Relaxed structures from a DFT study of the reaction B-O + H2O → B-OH + H-O of one molecule with one B-O bond in borosilicate glass with four B to 15 Si (modelled as Si30B8O72)

They can include metastable forms, forms that only their symmetry keeps from distorting, and reference structures, such as a clean host or a free molecule. Many lattices were held, and may come from another functional. Learned potentials proposed many of the starting structures, and made any amorphous part.

A cell of the film with the gas or its products, at a minimum along the reaction's path (8 B, 2 H, 73 O and 30 Si atoms), relaxed in r2SCAN+rVV10:
113
Lattice="11.9836 0.0909 0.2505 0.0905 11.5842 0.0179 0.25 0.0179 11.8101" pbc="T T T"
Si 0.576 1.674 0.044
Si 3.23 8.127 0.155
O 9.058 2.694 0.35
O 6.957 8.107 0.496
O 2.336 9.428 0.489
O 11.033 1.432 0.725
O 11.692 10.016 0.816
O 1.254 2.647 1.132
Si 8.432 8.023 1.095
O 9.228 11.005 1.089
B 10.084 2.3 1.164
B 10.113 5.973 1.203
O 8.86 6.506 1.434
O 3.217 7.124 1.43
O 10.928 5.676 2.232
O 10.198 2.817 2.409
O 3.49 2.798 2.457
O 8.483 8.897 2.467
Si 1.876 2.887 2.583
Si 8.815 10.485 2.584
O 5.827 3.799 3.008
Si 3.402 7.345 3.022
O 1.476 4.385 3.081
O 7.547 11.286 3.115
O 5.407 1.18 3.279
Si 4.775 2.637 3.409
O 3.1 8.896 3.357
O 4.918 6.989 3.497
B 6.992 4.218 3.594
B 10.741 5.762 3.588
O 10.044 10.727 3.574
O 1.346 1.81 3.659
O 8.025 3.345 3.745
Si 9.636 3.263 3.841
O 2.36 6.437 3.848
O 5.283 10.233 4.001
Si 6.241 11.536 4.004
B 2.06 5.13 4.065
O 7.07 5.497 4.068
O 11.054 6.92 4.229
O 10.285 4.681 4.29
Si 3.738 9.943 4.396
O 0.366 11.111 4.397
O 2.959 11.355 4.353
Si 1.484 0.55 4.643
Si 5.817 6.344 4.68
O 10.082 2.122 4.88
O 4.361 2.852 4.962
Si 10.857 10.708 4.955
O 2.385 4.552 5.273
O 6.55 0.27 5.535
O 10.937 9.218 5.537
O 4.89 5.373 5.578
O 6.46 7.469 5.635
Si 10.667 7.641 5.625
Si 3.869 4.142 5.804
O 9.101 7.384 5.933
O 3.662 9.273 5.871
B 9.731 1.406 5.984
O 10.126 11.66 6.062
O 1.456 1.041 6.181
O 7.747 9.623 6.342
Si 7.722 8.013 6.479
O 11.61 7.052 6.802
Si 6.853 10.878 6.843
O 9.09 2.03 7.011
O 3.813 3.712 7.332
Si 3.953 9.776 7.388
O 5.456 10.363 7.46
H 0.389 3.83 7.568
Si 1.636 0.459 7.686
O 2.893 10.928 7.742
O 7.545 0.105 7.981
O 7.581 7.663 8.047
O 0.304 11.329 8.114
Si 8.111 1.59 8.223
O 6.88 2.651 8.275
O 1.556 7.216 8.348
Si 11.964 7.395 8.341
O 3.823 8.543 8.415
O 12.145 3.248 8.48
O 2.064 1.642 8.666
O 6.854 5.249 8.706
O 3.786 5.925 8.708
O 11.439 8.889 8.691
Si 3.651 4.317 8.823
H 11.339 3.536 8.968
Si 3.013 7.294 9.042
O 11.23 6.252 9.221
B 1.448 2.733 9.31
Si 6.472 3.804 9.34
Si 7.368 6.666 9.282
O 2.233 3.904 9.429
Si 11.884 10.267 9.418
O 8.909 1.697 9.642
O 4.906 3.761 9.7
O 9.91 4.091 9.939
O 8.751 6.466 10.111
O 1.214 9.896 10.098
Si 10.154 5.684 10.261
O 6.264 7.299 10.276
O 0.688 2.424 10.448
O 10.675 10.713 10.426
Si 8.902 2.98 10.635
O 7.393 3.586 10.668
O 2.894 7.415 10.651
B 6.174 8.011 11.437
O 10.782 5.747 11.742
O 5.004 8.63 11.747
Si 1.386 10.295 11.671
O 1.624 0.284 11.805
O 9.783 8.674 11.876
Si 10.468 10.155 11.94

A cell of the film with the gas or its products, at a minimum along the reaction's path (8 B, 2 H, 73 O and 30 Si atoms), relaxed in r2SCAN+rVV10:
113
Lattice="11.9836 0.0909 0.2505 0.0905 11.5842 0.0179 0.25 0.0179 11.8101" pbc="T T T"
Si 0.631 1.684 0.119
O 1.448 0.287 0.153
Si 3.342 8.147 0.194
Si 10.324 10.121 0.315
O 9.023 2.635 0.404
O 7.069 8.025 0.521
O 2.48 9.468 0.543
O 11.057 1.462 0.624
O 11.817 9.995 0.958
B 10.064 2.212 1.184
O 1.205 2.723 1.198
B 10.23 5.924 1.199
Si 8.524 7.965 1.172
O 9.377 10.979 1.317
O 3.285 7.12 1.449
O 8.981 6.451 1.479
O 11.076 5.623 2.2
O 10.178 2.552 2.489
O 3.428 2.871 2.543
O 8.529 8.824 2.556
Si 1.819 2.986 2.657
Si 8.714 10.435 2.712
O 7.303 11.149 2.9
O 5.785 3.823 3.005
Si 3.468 7.345 3.045
O 1.433 4.479 3.158
O 5.326 1.198 3.268
Si 4.743 2.668 3.446
O 3.081 8.87 3.378
O 4.998 7.032 3.5
B 6.983 4.197 3.56
B 10.828 5.682 3.552
O 1.258 1.953 3.748
O 7.983 3.286 3.663
Si 9.589 3.194 3.844
O 2.466 6.446 3.914
O 7.11 5.47 4.045
O 9.604 10.782 3.988
Si 6.158 11.531 3.954
B 2.096 5.165 4.14
O 5.148 10.282 4.104
O 2.768 11.368 4.075
O 10.193 4.658 4.172
O 11.231 6.767 4.26
O 12.11 11.37 4.333
Si 3.584 10.012 4.378
Si 1.323 0.545 4.499
Si 5.891 6.353 4.669
O 4.418 2.869 5.025
Si 10.824 10.684 5.021
O 10.037 2.257 5.061
O 2.447 4.554 5.318
O 11.238 9.151 5.279
O 6.627 0.266 5.429
O 4.947 5.409 5.58
O 6.564 7.468 5.613
Si 10.809 7.632 5.554
Si 3.937 4.178 5.847
O 9.214 7.521 5.797
O 3.372 9.522 5.913
O 1.346 0.721 6.095
B 9.959 2.348 6.426
Si 7.828 8.032 6.441
O 7.756 9.64 6.401
O 10.372 11.393 6.408
O 11.639 7.136 6.846
Si 6.852 10.923 6.779
O 8.731 2.292 7.021
H 11.013 11.403 7.141
O 11.087 2.621 7.15
O 5.404 10.45 7.321
O 3.934 3.788 7.396
Si 3.884 9.93 7.4
Si 1.558 0.481 7.658
O 7.466 0.17 7.95
O 7.778 7.57 7.985
O 2.917 11.105 7.955
H 10.886 2.804 8.08
O 0.275 11.336 8.238
Si 7.929 1.674 8.263
O 1.847 1.902 8.346
O 1.552 7.323 8.426
Si 11.962 7.422 8.394
O 3.809 8.667 8.4
O 6.634 2.628 8.473
O 3.776 6.046 8.661
Si 3.692 4.454 8.842
O 6.887 5.257 8.78
O 11.433 8.909 8.821
Si 3.028 7.416 9.053
O 11.26 6.228 9.22
Si 7.475 6.679 9.278
B 1.691 2.725 9.415
O 2.28 3.958 9.449
Si 6.422 3.87 9.484
Si 11.909 10.261 9.573
O 8.804 1.721 9.652
O 4.86 3.967 9.861
O 9.897 4.049 9.995
O 8.82 6.455 10.153
O 6.389 7.429 10.216
O 1.275 9.944 10.206
Si 10.207 5.629 10.265
O 0.923 2.335 10.459
O 10.74 10.725 10.611
Si 8.869 2.977 10.689
O 2.99 7.49 10.668
O 7.374 3.627 10.78
B 6.296 8.021 11.443
O 10.87 5.711 11.731
O 5.125 8.618 11.8
Si 1.487 10.311 11.79
O 9.893 8.665 12.008

A cell of the film after the reaction (8 B, 2 H, 73 O and 30 Si atoms), relaxed in r2SCAN+rVV10:
113
Lattice="11.9836 0.0909 0.2505 0.0905 11.5842 0.0179 0.25 0.0179 11.8101" pbc="T T T"
Si 3.286 8.199 0.138
Si 1.063 10.237 0.08
Si 0.535 1.641 0.201
Si 10.142 10.11 0.248
O 1.17 0.189 0.515
O 6.809 7.799 0.522
O 10.914 1.685 0.551
O 2.34 9.426 0.59
O 8.847 2.769 0.678
O 11.613 9.781 0.886
O 1.119 2.744 1.206
Si 8.248 8.043 1.177
B 9.938 2.243 1.321
O 9.316 11.063 1.278
B 10.061 6.005 1.369
O 3.405 7.194 1.405
O 8.893 6.656 1.694
O 10.802 5.425 2.336
O 3.421 2.763 2.415
O 8.087 9.047 2.441
Si 1.829 2.969 2.628
O 10.087 2.302 2.676
Si 8.747 10.506 2.714
O 5.628 4.01 2.942
Si 3.514 7.43 3.006
O 1.511 4.483 3.106
O 5.481 1.362 3.348
O 7.667 11.516 3.306
Si 4.704 2.753 3.384
O 7.838 3.371 3.367
B 6.87 4.307 3.448
O 3.241 8.979 3.352
O 4.994 7.056 3.546
O 1.308 1.93 3.74
B 10.676 5.468 3.703
O 9.95 10.345 3.742
O 2.393 6.566 3.767
Si 9.331 3.07 3.892
O 0.38 11.113 3.927
O 5.372 10.394 4.007
Si 6.205 0.141 4.093
B 2.072 5.281 4.061
O 7.075 5.5 4.08
O 2.999 11.467 4.104
O 10.082 4.435 4.344
Si 3.819 10.097 4.345
Si 1.457 0.499 4.441
O 11.186 6.521 4.395
Si 5.882 6.404 4.726
Si 11.102 10.445 4.842
O 4.262 3.003 4.924
O 9.24 2.154 5.214
O 11.587 8.954 5.244
O 2.384 4.783 5.303
O 6.589 7.524 5.638
Si 10.847 7.56 5.577
O 9.242 7.767 5.642
O 6.465 0.417 5.675
O 4.93 5.479 5.656
Si 3.843 4.289 5.808
O 3.664 9.583 5.881
O 1.36 0.586 6.045
O 10.511 11.219 6.138
O 11.307 2.659 6.207
B 10.024 2.225 6.341
Si 7.871 8.15 6.397
O 7.694 9.752 6.425
H 11.794 2.765 7.033
O 11.435 7.039 6.984
Si 6.84 11.015 6.958
H 11.042 11.242 6.951
O 3.774 3.791 7.32
Si 3.958 9.898 7.447
Si 1.534 0.37 7.613
O 9.517 1.963 7.578
O 5.449 10.492 7.61
O 7.969 7.606 7.913
O 2.886 11.007 7.961
O 7.574 0.217 8.085
O 1.733 1.847 8.237
O 7.093 2.802 8.34
O 1.543 7.253 8.344
O 3.806 8.558 8.335
O 12.213 11.338 8.414
Si 8.228 1.637 8.475
Si 11.926 7.357 8.48
Si 3.696 4.334 8.831
O 6.868 5.386 8.751
O 3.732 5.94 8.797
O 11.443 8.847 8.935
Si 2.993 7.348 9.038
Si 7.533 6.783 9.215
B 1.742 2.526 9.428
Si 6.562 3.928 9.382
O 11.321 6.179 9.4
O 2.371 3.732 9.541
O 4.98 3.785 9.644
Si 11.867 10.264 9.59
O 8.75 1.679 10.024
O 6.445 7.655 10.041
O 8.816 6.486 10.15
O 9.906 4.07 10.262
O 1.221 10.089 10.262
Si 10.187 5.667 10.412
O 1.09 1.986 10.474
O 2.876 7.524 10.645
O 10.65 10.738 10.569
O 7.349 3.748 10.793
Si 8.814 3.039 10.914
B 6.192 8.07 11.314
O 5.022 8.73 11.573
O 10.743 5.919 11.898
O 9.525 8.762 11.928

A cell of the film after the gas was taken out (8 B, 72 O and 30 Si atoms), relaxed in r2SCAN+rVV10:
110
Lattice="11.9836 0.0909 0.2505 0.0905 11.5842 0.0179 0.25 0.0179 11.8101" pbc="T T T"
Si 3.214 8.173 0.112
Si 0.985 10.19 0.137
Si 0.677 1.594 0.168
Si 10.078 10.095 0.236
O 11.059 1.859 0.303
O 8.911 2.744 0.487
O 6.678 7.847 0.476
O 2.248 9.35 0.643
O 1.058 0.112 0.685
O 11.528 9.689 0.876
B 10.081 2.379 1.097
O 1.293 2.705 1.143
Si 8.108 8.083 1.144
O 3.46 7.143 1.341
O 9.296 11.08 1.277
B 9.905 6.056 1.435
O 8.723 6.701 1.704
O 10.303 2.558 2.423
O 10.648 5.541 2.434
O 7.938 9.108 2.388
O 3.525 2.904 2.474
Si 1.909 2.973 2.596
Si 8.707 10.5 2.695
Si 3.61 7.359 2.941
O 5.885 3.886 3.002
O 1.477 4.472 3.048
O 5.44 1.286 3.338
O 3.35 8.909 3.293
Si 4.814 2.752 3.423
O 5.096 6.94 3.447
O 7.696 11.522 3.389
O 8.091 3.321 3.615
B 7.076 4.222 3.601
O 1.389 1.888 3.667
O 2.485 6.508 3.713
O 9.939 10.204 3.669
Si 9.665 3.035 3.831
B 10.733 5.513 3.795
O 0.303 11.136 3.929
B 2.108 5.236 3.993
Si 6.199 0.119 4.129
O 5.376 10.369 4.085
O 7.181 5.438 4.215
O 2.936 11.344 4.207
Si 1.421 0.481 4.437
O 10.414 4.348 4.436
Si 3.823 10.002 4.364
O 11.187 6.603 4.476
Si 5.929 6.365 4.711
O 9.908 1.799 4.818
Si 11.002 10.498 4.83
O 4.402 2.993 4.97
O 2.421 4.691 5.21
O 11.473 9.077 5.438
O 4.924 5.502 5.638
O 6.553 7.546 5.608
O 9.182 7.79 5.637
O 6.461 0.453 5.704
Si 10.79 7.626 5.658
Si 3.876 4.281 5.793
O 3.663 9.388 5.859
O 1.194 0.719 6.014
B 9.811 1.11 5.987
O 10.328 11.392 6.022
Si 7.815 8.174 6.391
O 7.626 9.775 6.422
Si 6.748 11.012 6.981
O 9.31 1.715 7.099
O 11.328 7.065 7.066
O 3.749 3.837 7.31
Si 3.873 9.836 7.406
Si 1.468 0.425 7.568
O 5.338 10.496 7.569
O 2.75 10.934 7.779
O 7.923 7.65 7.91
O 7.446 0.192 8.148
O 1.889 1.853 8.194
O 7.145 2.816 8.172
Si 8.229 1.6 8.287
O 1.532 7.221 8.284
O 3.763 8.557 8.38
Si 11.915 7.44 8.516
O 12.182 11.512 8.51
O 6.882 5.387 8.666
Si 3.716 4.337 8.833
O 3.739 5.941 8.849
O 11.512 8.963 8.899
Si 2.947 7.329 9.044
Si 7.488 6.79 9.188
Si 6.605 3.905 9.251
B 1.923 2.438 9.422
O 2.43 3.701 9.581
O 5.035 3.753 9.561
O 11.32 6.365 9.551
Si 11.86 10.374 9.605
O 8.949 1.755 9.74
O 6.358 7.625 9.993
O 9.961 4.159 10.15
O 8.755 6.518 10.152
O 1.19 10.155 10.316
Si 10.148 5.746 10.443
O 1.476 1.731 10.482
O 7.413 3.683 10.639
O 2.752 7.505 10.643
O 10.606 10.757 10.583
Si 8.91 3.052 10.723
B 6.083 8.085 11.243
O 4.909 8.755 11.463
O 9.409 8.782 11.905
O 10.599 5.894 11.978
